Relaxed structures from a DFT study of Zn on Ge's site in GeO2 (P42/mnm)

They can include metastable forms and reference structures, such as a clean host or a free molecule. Learned potentials proposed many of the starting structures, and made any amorphous part.

A periodic cell (Ge47O96Zn, net moment 2 μB), relaxed in HSE06:
144
Lattice="0 8.8155 8.5845 8.8155 0 -8.5845 0 8.8155 -8.5845" pbc="T T T"
O 7.457 7.458 -14.296
O 7.961 5.258 -12.871
O 5.258 7.966 -12.878
O 7.97 9.661 -12.868
Ge 6.622 11.009 -12.876
O 7.461 7.463 -11.442
Ge 4.409 8.815 -11.446
O 5.763 10.161 -11.448
O 7.47 11.868 -11.448
O 7.952 5.26 -10.012
Ge 6.605 6.617 -10.015
O 5.258 7.96 -10.013
O 3.559 9.67 -10.019
O 7.963 9.668 -10.013
Ge 6.612 11.019 -10.015
O 5.266 12.365 -10.022
O 7.961 14.071 -10.019
O 7.467 3.043 -8.603
Ge 4.375 4.44 -8.57
O 5.748 5.761 -8.584
O 3.05 7.469 -8.578
O 7.463 7.463 -8.584
Ge 4.399 8.813 -8.581
O 5.757 10.165 -8.585
O 3.084 11.895 -8.58
O 7.466 11.874 -8.585
Ge 4.409 13.222 -8.583
O 5.736 14.546 -8.58
Zn 0.047 8.768 -8.545
Ge 6.603 2.213 -7.159
O 5.257 3.559 -7.161
O 7.952 5.258 -7.158
Ge 6.607 6.613 -7.154
O 5.263 7.961 -7.152
O 7.961 9.671 -7.164
Ge 2.203 11.023 -7.156
Ge 6.609 11.022 -7.157
Ge 6.609 15.428 -7.156
O 7.95 0.862 -7.069
O 3.548 5.268 -7.139
Ge 2.192 6.624 -7.13
O 3.559 9.668 -7.146
O 5.267 12.363 -7.149
O 7.963 14.072 -7.146
O 0.901 7.914 -7.024
O 5.755 1.353 -5.726
O 3.057 3.059 -5.719
O 7.462 3.061 -5.726
Ge 4.41 4.405 -5.714
O 1.374 5.721 -5.694
O 5.757 5.759 -5.719
O 3.095 7.441 -5.694
O 7.465 7.465 -5.726
Ge 0.033 8.783 -5.699
Ge 4.408 8.812 -5.718
Ge 8.811 8.82 -5.748
O 1.357 10.174 -5.712
O 5.764 10.162 -5.72
O 3.06 11.877 -5.723
O 7.469 11.867 -5.72
Ge 4.416 13.215 -5.729
O 5.754 14.571 -5.723
O 5.268 3.547 -4.291
O 3.564 5.252 -4.279
O 7.96 5.27 -4.291
Ge 2.214 6.602 -4.282
Ge 6.609 6.619 -4.29
O 0.864 7.951 -4.258
O 5.274 7.972 -4.283
O 3.557 9.671 -4.287
O 7.975 9.656 -4.304
Ge 2.203 11.022 -4.294
Ge 6.619 11.013 -4.297
O 0.85 12.373 -4.294
O 5.26 12.371 -4.287
O 3.553 14.078 -4.304
Ge 2.217 15.414 -4.3
Ge 6.609 15.427 -4.294
O 3.053 3.05 -2.859
Ge 0.004 4.419 -2.858
Ge 4.415 4.401 -2.858
O 1.355 5.755 -2.854
O 5.766 5.762 -2.859
O 3.061 7.461 -2.854
Ge 0.002 8.814 -2.852
Ge 4.396 8.811 -2.858
O 1.353 10.17 -2.857
O 5.748 10.179 -2.857
O 3.055 11.882 -2.862
O 7.452 11.883 -2.857
Ge 0.001 13.222 -2.862
Ge 4.386 13.246 -2.874
O 1.356 14.566 -2.873
O 5.749 14.576 -2.862
O 3.066 16.275 -2.873
O 7.463 7.489 -2.849
O 7.906 9.724 -1.543
O 0.871 16.76 -1.504
Ge 2.219 2.212 -1.416
O 0.852 3.564 -1.435
O 3.556 5.259 -1.436
Ge 2.209 6.607 -1.428
Ge 6.603 6.597 -1.416
O 0.856 7.96 -1.427
O 5.251 7.963 -1.435
O 3.555 9.679 -1.427
Ge 2.199 11.026 -1.43
Ge 6.515 11.116 -1.441
O 0.855 12.373 -1.429
O 5.226 12.406 -1.427
O 3.54 14.091 -1.432
Ge 2.194 15.438 -1.43
O 1.381 1.415 -0.005
Ge 0.006 4.411 -0.001
O 1.352 5.759 0
O 7.401 7.433 -0.005
O 3.057 7.464 0
Ge 0.002 8.814 -0.005
Ge 4.404 8.81 -0.001
O 1.352 10.168 0
O 5.772 10.165 -0.018
O 3.055 11.883 0.001
Ge 0.002 13.232 0.004
O 1.347 14.581 0.006
O 0.85 3.565 1.433
O 3.554 5.261 1.436
Ge 2.209 6.606 1.43
O 0.855 7.961 1.422
O 5.251 7.965 1.433
O 3.558 9.679 1.427
Ge 2.203 11.024 1.431
O 0.854 12.368 1.432
Ge 0.001 4.414 2.86
O 1.351 5.756 2.856
O 3.059 7.464 2.856
Ge 4.401 8.815 2.86
O 1.351 10.166 2.859
Ge 0.004 13.223 2.866
O 0.871 7.944 4.247
O 3.546 9.671 4.293
Ge 2.197 11.022 4.294
O 0.843 12.357 4.302
Ge 0.059 8.756 5.664
O 1.327 10.168 5.735

A periodic cell (Ge47O96Zn, net moment 2 μB), relaxed in HSE06:
144
Lattice="0 8.8155 8.5845 8.8155 0 -8.5845 0 8.8155 -8.5845" pbc="T T T"
O 7.457 7.489 -14.315
O 7.963 5.27 -12.875
Ge 6.609 6.619 -12.882
O 5.271 7.975 -12.887
O 7.979 9.651 -12.861
Ge 6.626 11.005 -12.872
Ge 4.409 8.809 -11.45
O 7.462 7.463 -11.441
Ge 8.814 8.817 -11.419
O 5.766 10.158 -11.448
O 7.473 11.865 -11.448
O 7.948 5.259 -10.009
Ge 6.603 6.615 -10.015
O 5.261 7.959 -10.014
O 3.558 9.664 -10.023
O 7.962 9.669 -10.004
Ge 6.611 11.02 -10.012
O 5.27 12.361 -10.022
O 7.967 14.072 -10.023
O 7.463 3.04 -8.584
Ge 4.36 4.455 -8.584
O 5.743 5.76 -8.584
O 3.045 7.468 -8.584
O 7.462 7.461 -8.584
Zn 0.142 8.674 -8.584
Ge 4.395 8.809 -8.584
O 5.756 10.163 -8.584
O 3.096 11.901 -8.584
O 7.467 11.874 -8.584
Ge 4.411 13.22 -8.584
O 5.729 14.535 -8.584
O 5.23 3.585 -7.16
O 7.948 5.259 -7.158
Ge 6.603 6.615 -7.153
O 5.261 7.959 -7.154
O 7.962 9.669 -7.163
Ge 2.215 11.024 -7.171
Ge 6.611 11.02 -7.156
Ge 6.607 15.416 -7.171
Ge 6.528 2.287 -7.146
O 3.541 5.274 -7.141
Ge 2.193 6.623 -7.129
O 3.558 9.664 -7.145
O 5.27 12.361 -7.146
O 7.967 14.072 -7.145
O 7.915 0.901 -7.037
O 0.91 7.906 -6.995
O 5.746 1.363 -5.727
O 3.055 3.064 -5.716
O 7.452 3.069 -5.727
Ge 4.394 4.421 -5.703
O 1.381 5.714 -5.687
O 5.751 5.76 -5.716
O 3.101 7.435 -5.687
O 7.462 7.463 -5.727
Ge 0.073 8.742 -5.655
Ge 4.409 8.809 -5.718
Ge 8.814 8.817 -5.749
O 1.326 10.173 -5.73
O 5.766 10.158 -5.719
O 3.054 11.865 -5.727
O 7.473 11.865 -5.719
Ge 4.421 13.21 -5.731
O 5.765 14.576 -5.727
Ge 2.196 2.206 -4.286
O 5.266 3.549 -4.292
O 3.563 5.252 -4.268
O 7.963 5.27 -4.293
Ge 2.224 6.591 -4.275
Ge 6.609 6.619 -4.286
O 5.271 7.975 -4.281
O 3.545 9.668 -4.291
O 7.979 9.651 -4.306
Ge 2.196 11.022 -4.297
Ge 6.626 11.005 -4.296
O 0.84 12.359 -4.303
O 5.266 12.364 -4.291
O 3.563 14.067 -4.315
Ge 2.224 15.407 -4.308
O 0.877 7.938 -4.227
O 3.054 3.05 -2.856
Ge 0.002 4.42 -2.857
Ge 4.421 4.395 -2.852
O 5.765 5.761 -2.856
O 7.457 7.489 -2.853
Ge 4.396 8.814 -2.857
O 1.352 10.169 -2.857
O 5.746 10.179 -2.856
O 3.055 11.879 -2.867
O 7.452 11.884 -2.856
Ge 0.006 13.222 -2.866
Ge 4.394 13.237 -2.88
O 1.381 14.53 -2.896
O 5.751 14.575 -2.867
O 3.101 16.25 -2.896
O 1.356 5.75 -2.849
O 3.065 7.459 -2.849
O 0.91 16.721 -1.589
O 7.915 9.717 -1.547
Ge 2.193 15.438 -1.455
Ge 2.214 2.209 -1.412
O 0.847 3.564 -1.432
O 3.558 5.258 -1.437
Ge 2.213 6.603 -1.427
Ge 6.607 6.601 -1.412
O 0.857 7.958 -1.42
O 5.251 7.969 -1.432
O 3.556 9.683 -1.425
Ge 2.2 11.027 -1.431
Ge 6.528 11.102 -1.438
O 0.856 12.37 -1.43
O 5.23 12.4 -1.424
O 3.541 14.09 -1.443
O 1.383 1.427 0.001
Ge 0.008 4.412 0.001
O 1.353 5.757 0.001
O 7.388 7.433 0.001
O 3.058 7.462 0.001
Ge 0.004 8.811 0.001
Ge 4.403 8.807 0.001
O 1.354 10.169 0.001
O 5.775 10.167 0.001
O 3.055 11.887 0.001
Ge 0.006 13.236 0.001
O 1.347 14.585 0.001
O 0.847 3.564 1.434
O 3.558 5.258 1.438
Ge 2.213 6.603 1.428
O 0.857 7.958 1.421
O 5.251 7.969 1.434
O 3.556 9.683 1.426
Ge 2.2 11.027 1.432
O 0.856 12.37 1.431
O 1.356 5.75 2.85
O 3.065 7.459 2.85
Ge 0.002 4.42 2.858
Ge 4.396 8.814 2.858
O 1.352 10.169 2.858
Ge 0.006 13.222 2.867
O 0.877 7.938 4.228
O 3.545 9.668 4.292
O 0.84 12.359 4.304
Ge 0.073 8.742 5.656
O 1.326 10.173 5.732

A periodic cell (Ge47O96Zn, charge -1, net moment 1 μB), relaxed in HSE06:
144
Lattice="0 8.8155 8.5845 8.8155 0 -8.5845 0 8.8155 -8.5845" pbc="T T T"
O 7.455 7.456 -14.306
O 7.962 5.262 -12.877
O 5.261 7.963 -12.877
O 7.962 9.669 -12.87
Ge 6.613 11.018 -12.876
Ge 8.813 4.412 -11.446
O 7.464 7.465 -11.446
Ge 4.411 8.814 -11.446
O 5.763 10.161 -11.448
O 7.47 11.867 -11.448
O 7.957 5.266 -10.013
Ge 6.611 6.611 -10.016
O 5.265 7.957 -10.013
O 3.574 9.672 -10.021
O 7.962 9.669 -10.014
Ge 6.608 11.023 -10.015
O 5.266 12.364 -10.027
O 7.959 14.057 -10.021
O 7.465 3.058 -8.584
Ge 4.407 4.408 -8.584
Ge 8.814 4.403 -8.584
O 5.757 5.758 -8.584
O 3.057 7.466 -8.584
O 7.465 7.466 -8.584
Ge 4.403 8.815 -8.584
O 5.762 10.163 -8.584
O 7.467 11.869 -8.584
Ge 6.62 2.195 -7.15
O 5.262 3.554 -7.154
O 3.553 5.262 -7.154
O 7.957 5.266 -7.155
Ge 2.194 6.621 -7.15
Ge 6.611 6.611 -7.152
O 5.265 7.957 -7.155
O 7.962 9.669 -7.154
Ge 2.213 11.029 -7.167
Ge 6.608 11.023 -7.153
Ge 6.601 15.417 -7.167
O 7.938 0.877 -7.081
O 0.877 7.938 -7.08
O 3.574 9.672 -7.147
O 5.266 12.364 -7.141
O 7.959 14.057 -7.147
O 5.741 1.361 -5.715
O 3.056 3.057 -5.719
O 7.455 3.074 -5.715
Ge 4.407 4.408 -5.723
Ge 8.813 4.412 -5.722
O 1.36 5.742 -5.715
O 5.758 5.759 -5.719
O 3.073 7.455 -5.715
O 7.464 7.465 -5.722
Ge 0 8.815 -5.727
Ge 4.411 8.814 -5.722
O 1.359 10.175 -5.721
O 5.763 10.161 -5.721
O 3.061 11.877 -5.724
O 7.469 11.867 -5.721
Ge 4.407 13.223 -5.723
O 5.754 14.57 -5.724
O 3.554 0.853 -4.291
Ge 2.202 2.203 -4.284
O 0.853 3.554 -4.291
O 5.261 3.555 -4.292
O 3.554 5.261 -4.291
O 7.962 5.262 -4.291
Ge 2.202 6.613 -4.291
Ge 6.613 6.613 -4.284
O 0.853 7.963 -4.285
O 5.261 7.963 -4.291
O 3.554 9.669 -4.293
O 7.962 9.669 -4.299
Ge 2.202 11.018 -4.299
Ge 6.612 11.018 -4.292
O 0.853 12.37 -4.293
O 5.261 12.37 -4.292
O 3.554 14.077 -4.292
Ge 6.613 15.429 -4.299
O 3.061 3.062 -2.859
Ge 4.407 4.408 -2.861
O 1.345 5.764 -2.863
O 5.754 5.754 -2.859
O 3.051 7.47 -2.863
O 7.455 7.456 -2.862
Ge 0 8.816 -2.861
Ge 4.404 8.818 -2.861
O 1.351 10.167 -2.861
O 5.741 10.176 -2.869
O 3.056 11.873 -2.865
O 7.454 11.889 -2.869
Ge 0.002 13.22 -2.861
Ge 4.407 13.223 -2.861
O 1.36 14.558 -2.869
O 5.758 14.574 -2.865
O 3.073 16.271 -2.869
O 7.938 9.693 -1.503
O 0.877 16.754 -1.503
Ge 2.213 2.214 -1.416
O 0.855 3.574 -1.437
O 3.548 5.267 -1.442
Ge 2.206 6.609 -1.431
Ge 6.601 6.602 -1.416
O 0.853 7.962 -1.429
O 5.241 7.96 -1.437
O 3.549 9.674 -1.429
Ge 2.204 11.02 -1.432
Ge 6.62 11.01 -1.433
O 0.858 12.366 -1.429
O 5.262 12.369 -1.43
O 3.553 14.078 -1.43
Ge 2.194 15.436 -1.433
Zn -0.001 0 0
O 1.426 1.427 0
O 3.1 3.101 0
Ge 4.407 4.408 0
O 5.714 5.715 0
O 1.347 5.762 0
O 7.389 7.389 0
O 3.053 7.468 0
Ge 0 8.816 0
Ge 4.412 8.816 0
O 1.349 10.166 0
O 5.758 10.166 0
O 3.057 11.873 0
Ge 0 13.228 0
O 1.35 14.574 0.001
O 0.855 3.574 1.438
O 3.548 5.267 1.443
Ge 2.206 6.609 1.432
O 0.853 7.962 1.43
O 5.241 7.96 1.438
O 3.549 9.674 1.43
Ge 2.204 11.02 1.433
O 0.858 12.366 1.43
O 1.345 5.764 2.864
O 3.051 7.47 2.864
Ge 0 8.816 2.862
Ge 4.404 8.818 2.862
O 1.351 10.167 2.862
Ge 0.002 13.22 2.862
Ge 2.202 6.613 4.292
O 0.853 7.963 4.286
Ge -0.001 8.816 5.728
O 1.359 10.175 5.722

A periodic cell (Ge47O96Zn, charge -2), relaxed in HSE06:
144
Lattice="0 8.8155 8.5845 8.8155 0 -8.5845 0 8.8155 -8.5845" pbc="T T T"
O 7.449 7.45 -14.302
O 7.966 5.267 -12.879
O 5.267 7.967 -12.879
O 7.962 9.669 -12.861
Ge 6.614 11.016 -12.873
Ge 8.807 4.409 -11.447
O 7.463 7.464 -11.444
Ge 4.408 8.807 -11.447
O 5.76 10.162 -11.443
O 7.469 11.87 -11.443
O 7.958 5.27 -10.012
Ge 6.611 6.611 -10.016
O 5.269 7.958 -10.012
O 3.574 9.669 -10.022
O 7.962 9.669 -10.013
Ge 6.608 11.023 -10.014
O 5.266 12.364 -10.025
O 7.962 14.057 -10.022
O 7.463 3.06 -8.584
Ge 4.407 4.408 -8.584
Ge 8.807 4.395 -8.584
O 5.76 5.761 -8.584
O 3.059 7.464 -8.584
O 7.466 7.467 -8.584
Ge 4.394 8.807 -8.584
O 5.76 10.163 -8.584
O 7.468 11.871 -8.584
O 5.263 3.552 -7.154
O 3.552 5.264 -7.154
O 7.958 5.27 -7.155
Ge 6.611 6.611 -7.151
O 5.269 7.958 -7.155
O 7.962 9.669 -7.155
Ge 2.209 11.025 -7.167
Ge 6.608 11.023 -7.154
Ge 6.606 15.422 -7.167
Ge 6.642 2.173 -7.138
Ge 2.172 6.643 -7.138
O 3.574 9.669 -7.145
O 5.266 12.364 -7.142
O 7.962 14.057 -7.145
O 7.917 0.898 -7.032
O 0.897 7.918 -7.032
O 5.715 1.378 -5.699
O 3.055 3.056 -5.717
O 7.438 3.1 -5.699
Ge 4.407 4.408 -5.727
Ge 8.807 4.409 -5.721
O 1.377 5.716 -5.699
O 5.759 5.76 -5.717
O 3.099 7.438 -5.699
O 7.463 7.464 -5.724
Ge -0.001 8.816 -5.749
Ge 4.408 8.807 -5.721
O 1.365 10.182 -5.718
O 5.76 10.162 -5.724
O 3.062 11.879 -5.727
O 7.469 11.87 -5.724
Ge 4.407 13.223 -5.721
O 5.752 14.568 -5.727
Ge 2.202 2.203 -4.282
O 5.258 3.557 -4.287
O 3.556 5.259 -4.287
O 7.966 5.267 -4.288
Ge 2.2 6.615 -4.289
Ge 6.612 6.613 -4.282
O 0.853 7.963 -4.277
O 5.267 7.967 -4.288
O 3.548 9.665 -4.295
O 7.962 9.669 -4.306
Ge 2.202 11.018 -4.301
Ge 6.614 11.016 -4.294
O 0.848 12.364 -4.295
O 5.258 12.372 -4.296
O 3.556 14.075 -4.296
Ge 6.613 15.429 -4.301
O 3.062 3.063 -2.856
Ge 4.407 4.408 -2.862
O 1.346 5.761 -2.859
O 5.752 5.753 -2.856
O 7.449 7.45 -2.865
O 3.054 7.469 -2.859
Ge 0 8.816 -2.866
Ge 4.406 8.824 -2.862
O 1.352 10.168 -2.859
O 5.715 10.193 -2.883
O 3.055 11.871 -2.866
O 7.438 11.916 -2.884
Ge 0.008 13.222 -2.862
Ge 4.407 13.223 -2.856
O 1.377 14.531 -2.884
O 5.759 14.576 -2.866
O 3.099 16.254 -2.884
O 7.917 9.714 -1.551
O 0.897 16.733 -1.551
Ge 2.209 2.21 -1.416
O 0.852 3.575 -1.438
O 3.548 5.267 -1.44
Ge 2.206 6.609 -1.429
Ge 6.606 6.606 -1.416
O 0.852 7.963 -1.428
O 5.24 7.963 -1.438
O 3.546 9.673 -1.428
Ge 2.204 11.02 -1.432
Ge 6.643 10.988 -1.444
O 0.857 12.362 -1.428
O 5.263 12.368 -1.429
O 3.552 14.079 -1.429
Ge 2.172 15.459 -1.444
Zn -0.001 0 0.001
O 1.428 1.429 0.001
O 3.101 3.102 0.001
Ge 4.407 4.408 0.001
O 5.714 5.714 0.001
O 1.346 5.761 0.001
O 7.387 7.387 0.001
O 3.054 7.469 0.001
Ge 0 8.816 0.001
Ge 4.42 8.824 0.001
O 1.348 10.164 0.001
O 5.755 10.168 0.001
O 3.054 11.871 0.001
Ge 0.008 13.237 0.001
O 1.352 14.571 0.001
O 0.852 3.575 1.439
O 3.548 5.267 1.442
Ge 2.206 6.609 1.431
O 0.852 7.963 1.43
O 5.24 7.963 1.439
O 3.546 9.673 1.429
Ge 2.204 11.02 1.433
O 0.857 12.362 1.429
O 1.346 5.761 2.86
O 3.054 7.469 2.86
Ge -0.001 8.816 2.867
Ge 4.406 8.824 2.864
O 1.352 10.168 2.861
Ge 0.008 13.222 2.864
Ge 2.2 6.615 4.29
O 0.853 7.963 4.278
O 3.548 9.665 4.297
O 0.848 12.364 4.296
O 1.365 10.182 5.719
Ge 0 8.816 5.751

A periodic cell (Ge47O96Zn, net moment 2 μB), relaxed in DD-r2SCAN (24.9% exact exchange):
144
Lattice="0 8.7384 8.5328 8.7384 0 -8.5328 0 8.7384 -8.5328" pbc="T T T"
O 7.395 7.427 -14.228
O 7.891 5.226 -12.797
Ge 6.552 6.561 -12.805
O 5.229 7.903 -12.809
O 7.907 9.57 -12.785
Ge 6.568 10.909 -12.795
O 7.4 7.4 -11.372
Ge 4.371 8.732 -11.381
O 5.713 10.067 -11.38
O 7.41 11.764 -11.38
Ge 8.737 8.74 -11.35
Ge 6.547 6.558 -9.955
O 5.218 7.887 -9.954
O 3.525 9.581 -9.963
Ge 6.554 10.923 -9.952
O 5.227 12.25 -9.961
O 7.896 13.952 -9.963
O 7.877 5.215 -9.949
O 7.89 9.587 -9.944
O 7.4 3.017 -8.532
Ge 4.322 4.416 -8.532
O 5.691 5.708 -8.532
O 3.022 7.405 -8.532
O 7.4 7.399 -8.532
Zn 0.151 8.587 -8.532
Ge 4.357 8.733 -8.532
O 5.704 10.072 -8.532
O 3.07 11.798 -8.532
O 7.405 11.773 -8.532
Ge 4.373 13.104 -8.532
O 5.679 14.407 -8.532
Ge 6.47 2.269 -7.103
O 5.186 3.553 -7.116
O 3.508 5.23 -7.097
O 7.877 5.215 -7.115
Ge 2.177 6.561 -7.085
Ge 6.547 6.558 -7.109
O 5.218 7.887 -7.11
O 3.525 9.581 -7.101
O 7.89 9.587 -7.12
Ge 2.194 10.926 -7.128
Ge 6.554 10.923 -7.112
O 5.227 12.25 -7.103
O 7.896 13.952 -7.101
Ge 6.551 15.283 -7.128
O 7.845 0.893 -7
O 0.907 7.831 -6.948
O 5.694 1.349 -5.694
O 3.032 3.04 -5.682
O 7.39 3.044 -5.694
Ge 4.356 4.383 -5.668
O 1.367 5.66 -5.652
O 5.699 5.707 -5.682
O 3.078 7.371 -5.652
O 7.4 7.4 -5.692
Ge 4.371 8.732 -5.683
Ge 8.737 8.74 -5.714
O 1.311 10.082 -5.695
O 5.713 10.067 -5.685
O 3.031 11.764 -5.693
O 7.41 11.764 -5.685
Ge 4.383 13.094 -5.697
O 5.713 14.446 -5.693
Ge 0.075 8.664 -5.619
Ge 2.177 2.187 -4.26
O 5.224 3.515 -4.266
O 7.891 5.226 -4.267
Ge 6.552 6.561 -4.26
O 5.229 7.903 -4.255
O 3.512 9.586 -4.265
O 7.907 9.57 -4.279
Ge 2.177 10.925 -4.272
Ge 6.568 10.909 -4.269
O 0.836 12.248 -4.277
O 5.224 12.253 -4.266
O 3.531 13.946 -4.29
Ge 2.205 15.271 -4.283
O 3.531 5.208 -4.241
Ge 2.205 6.533 -4.249
O 0.873 7.865 -4.201
Ge 4.356 13.121 -2.864
O 1.367 14.399 -2.879
O 3.078 16.11 -2.879
O 3.031 3.026 -2.838
Ge 0.001 4.38 -2.84
Ge 4.383 4.356 -2.834
O 1.342 5.697 -2.831
O 5.713 5.708 -2.838
O 3.042 7.396 -2.831
O 7.395 7.427 -2.836
Ge 4.359 8.737 -2.84
O 1.338 10.077 -2.84
O 5.694 10.087 -2.837
O 3.032 11.778 -2.85
O 7.39 11.783 -2.837
Ge 0.006 13.106 -2.848
O 5.699 14.445 -2.85
O 0.907 16.57 -1.583
O 7.845 9.632 -1.531
Ge 2.194 2.187 -1.404
O 0.841 3.529 -1.424
O 3.524 5.214 -1.427
Ge 2.193 6.545 -1.418
Ge 6.551 6.545 -1.404
O 0.853 7.886 -1.411
O 5.21 7.897 -1.424
O 3.523 9.6 -1.416
Ge 2.181 10.93 -1.422
Ge 6.47 11.007 -1.428
O 0.851 12.259 -1.421
O 5.186 12.291 -1.415
O 3.508 13.969 -1.434
Ge 2.177 15.299 -1.446
O 1.365 1.411 0.001
Ge 0.008 4.373 0.001
O 1.339 5.703 0.001
O 3.035 7.399 0.001
O 7.328 7.373 0.001
Ge 0.004 8.734 0.001
Ge 4.365 8.731 0.001
O 1.34 10.077 0.001
O 5.722 10.077 0.001
O 3.03 11.786 0.001
Ge 0.006 13.12 0.001
O 1.334 14.455 0.001
O 0.841 3.529 1.425
O 3.524 5.214 1.429
Ge 2.193 6.545 1.419
O 0.853 7.886 1.413
O 5.21 7.897 1.425
O 3.523 9.6 1.417
Ge 2.181 10.93 1.423
O 0.851 12.259 1.422
Ge 0.001 4.38 2.841
O 1.342 5.697 2.832
O 3.042 7.396 2.832
Ge 4.359 8.737 2.841
O 1.338 10.077 2.841
Ge 0.006 13.106 2.85
O 0.873 7.865 4.202
O 3.512 9.586 4.266
O 0.836 12.248 4.278
Ge 0.075 8.664 5.621
O 1.311 10.082 5.697

A periodic cell (Ge47O96Zn, charge -1, net moment 1 μB), relaxed in DD-r2SCAN (24.9% exact exchange):
144
Lattice="0 8.7384 8.5328 8.7384 0 -8.5328 0 8.7384 -8.5328" pbc="T T T"
O 7.393 7.394 -14.219
O 7.889 5.218 -12.799
O 5.217 7.89 -12.799
O 7.89 9.587 -12.793
Ge 6.555 10.922 -12.798
Ge 8.736 4.373 -11.376
O 7.401 7.402 -11.376
Ge 4.372 8.737 -11.376
O 5.71 10.07 -11.378
O 7.407 11.766 -11.378
O 7.885 5.223 -9.952
Ge 6.553 6.554 -9.955
O 5.221 7.886 -9.952
O 3.539 9.59 -9.96
O 7.889 9.587 -9.953
Ge 6.551 10.926 -9.955
O 5.223 12.254 -9.965
O 7.886 13.937 -9.96
O 7.401 3.035 -8.531
Ge 4.369 4.37 -8.531
O 5.704 5.705 -8.531
O 3.034 7.402 -8.531
O 7.402 7.403 -8.531
Ge 4.364 8.739 -8.531
O 5.709 10.072 -8.531
O 7.404 11.768 -8.531
Ge 8.737 13.112 -8.531
Ge 6.561 2.177 -7.107
O 5.218 3.52 -7.11
O 3.519 5.219 -7.11
O 7.885 5.223 -7.111
Ge 2.176 6.562 -7.107
Ge 6.553 6.554 -7.108
O 5.222 7.886 -7.111
O 3.539 9.59 -7.103
O 7.889 9.587 -7.11
Ge 2.192 10.932 -7.123
Ge 6.551 10.926 -7.108
O 5.222 12.254 -7.098
O 7.886 13.937 -7.103
Ge 6.545 15.284 -7.123
O 7.867 0.871 -7.041
O 0.87 7.868 -7.042
O 5.689 1.346 -5.68
O 3.032 3.033 -5.684
O 7.392 3.049 -5.68
Ge 4.368 4.37 -5.687
Ge 8.736 4.373 -5.687
O 1.345 5.69 -5.68
O 5.705 5.706 -5.684
O 3.048 7.393 -5.68
O 7.401 7.402 -5.687
Ge 0 8.738 -5.694
Ge 4.372 8.737 -5.687
O 1.344 10.083 -5.686
O 5.71 10.07 -5.685
O 3.036 11.776 -5.689
O 7.406 11.766 -5.685
Ge 4.368 13.108 -5.688
O 5.701 14.44 -5.689
O 3.52 0.849 -4.264
Ge 2.183 2.184 -4.257
O 0.848 3.521 -4.264
O 5.217 3.521 -4.265
O 3.52 5.218 -4.264
O 7.889 5.218 -4.264
Ge 2.183 6.556 -4.265
Ge 6.554 6.555 -4.257
O 0.848 7.89 -4.26
O 5.217 7.89 -4.264
O 3.52 9.587 -4.266
O 7.889 9.587 -4.27
Ge 2.183 10.922 -4.273
Ge 6.554 10.922 -4.265
O 0.848 12.259 -4.266
O 5.217 12.259 -4.266
O 3.52 13.957 -4.265
Ge 6.554 15.294 -4.273
O 5.689 10.084 -2.85
O 7.392 11.788 -2.85
O 3.036 3.037 -2.841
Ge 4.369 4.369 -2.842
O 1.33 5.711 -2.845
O 5.701 5.702 -2.841
O 3.027 7.408 -2.845
O 7.393 7.394 -2.844
Ge -0.001 8.739 -2.844
Ge 4.365 8.741 -2.843
Ge 8.737 8.739 -2.836
O 1.336 10.075 -2.843
O 3.032 11.772 -2.846
Ge 0.001 13.104 -2.843
Ge 4.368 13.108 -2.843
O 1.345 14.428 -2.85
O 5.705 14.444 -2.846
O 3.048 16.132 -2.85
O 7.867 9.61 -1.488
O 0.87 16.606 -1.489
Ge 2.192 2.193 -1.407
O 0.851 3.54 -1.427
O 3.514 5.224 -1.432
Ge 6.545 6.546 -1.407
Ge 2.186 6.552 -1.422
O 0.848 7.89 -1.42
O 5.197 7.887 -1.427
O 3.515 9.592 -1.419
Ge 2.184 10.924 -1.422
Ge 6.561 10.915 -1.423
O 0.852 12.255 -1.419
O 5.218 12.259 -1.42
O 3.519 13.957 -1.42
Ge 2.176 15.3 -1.423
Zn -0.001 0 0.001
O 1.41 1.411 0.001
O 3.073 3.074 0.001
Ge 0 4.365 0.001
Ge 4.368 4.37 0.001
O 1.332 5.71 0.001
O 5.664 5.665 0.001
O 7.327 7.328 0.001
O 3.028 7.406 0.001
Ge -0.001 8.739 0.001
Ge 4.373 8.738 0.001
O 1.335 10.074 0.001
O 5.703 10.075 0.001
O 3.033 11.772 0.001
O 1.336 14.443 0.001
O 0.851 3.541 1.43
O 3.514 5.224 1.435
Ge 2.186 6.552 1.424
O 0.848 7.89 1.423
O 5.197 7.887 1.43
O 3.516 9.592 1.422
Ge 2.184 10.924 1.425
O 0.852 12.255 1.422
O 1.33 5.711 2.848
O 3.027 7.408 2.848
Ge -0.001 8.739 2.847
Ge 4.365 8.741 2.846
O 1.336 10.075 2.846
Ge 0.001 13.105 2.846
Ge 2.182 6.556 4.268
O 0.847 7.891 4.263
O 1.344 10.083 5.689
